Relaxed structures: P42/m PdS(110) on Fd-3m Si(110)

1 cell of PdS(110) on 3 of Si(110), with [001] along [1-1-2]; the film is strained by +3.2% and +0.5% in the plane and −1.9% along its normal. The learned potential PET-MAD placed the film on the substrate, for up to three pairs of terminations. DFT then relaxed up to 6 Å on each side of the interface, with the rest of the substrate held and the rest of the film rigid, and the same atoms of each slab alone.

The strained slab of P42/m PdS(110) alone (40 Pd and 40 S atoms), relaxed in r2SCAN+rVV10:
80
Lattice="3.8403 5.431 0 -7.6806 5.431 0 0 0 35.84" pbc="T T F"
S 1.089 1.822 6.795
S 2.932 4.428 6.795
Pd -4.32 7.601 7.144
Pd -6.615 5.151 7.897
Pd 1.06 3.797 8.104
S -4.433 5.754 8.562
S -2.616 8.323 8.562
Pd -2.676 4.33 9.137
Pd -0.688 7.142 9.138
S -0.719 3.113 9.488
S 1.113 5.704 9.487
Pd -4.39 7.651 10.012
Pd -0.583 0.886 10.197
Pd 0.239 4.379 11.204
S -6.141 6.663 11.218
S -4.042 9.631 11.218
Pd -5.549 4.398 11.262
S -3.213 4.567 11.342
S -1.09 7.57 11.344
Pd -2.811 2.462 12.314
Pd -2.782 6.515 12.544
S -0.657 3.126 12.969
S 1.126 5.641 12.969
Pd 1.165 1.672 13.48
Pd 3.102 4.404 13.482
S -4.54 5.862 13.986
S -2.759 8.381 13.988
Pd -0.632 4.991 14.414
Pd -4.438 3.605 14.69
Pd -1.707 1.678 15.717
S -2.308 3.945 15.679
S -0.204 6.918 15.68
Pd -3.629 7.109 15.715
S 0.63 1.875 15.754
S 2.734 4.844 15.756
Pd -6.66 5.187 16.749
Pd 1.058 3.799 17.018
S -4.498 5.841 17.442
S -2.715 8.356 17.442
Pd -2.675 4.387 17.954
Pd -0.738 7.12 17.955
S -0.7 3.147 18.459
S 1.082 5.665 18.462
Pd -4.472 7.707 18.888
Pd -0.598 0.89 19.164
Pd -5.547 4.393 20.191
Pd 0.212 4.393 20.189
S -3.21 4.59 20.228
S -6.148 6.661 20.153
S -1.106 7.56 20.229
S -4.044 9.634 20.154
Pd -2.82 2.471 21.223
Pd -2.782 6.515 21.491
S -0.657 3.126 21.916
S 1.126 5.641 21.916
Pd 1.165 1.672 22.427
Pd 3.102 4.404 22.429
S -4.54 5.862 22.933
S -2.759 8.381 22.935
Pd -0.632 4.991 23.361
Pd -4.438 3.605 23.637
S -2.29 3.924 24.56
S -0.176 6.91 24.561
Pd -1.701 1.673 24.674
S 0.622 1.915 24.7
S 2.686 4.834 24.701
Pd -3.673 7.136 24.692
Pd -6.651 5.173 25.526
Pd 1.006 3.832 26.059
S -4.508 5.734 26.434
S -2.628 8.398 26.431
Pd -2.663 4.323 26.769
Pd -0.684 7.124 26.768
S -0.787 3.238 27.47
S 0.968 5.721 27.471
Pd -4.585 7.784 27.699
Pd -0.74 0.995 28.008
Pd -6.107 4.784 28.097
S -6.273 6.85 29.029
S -4.272 9.69 29.028
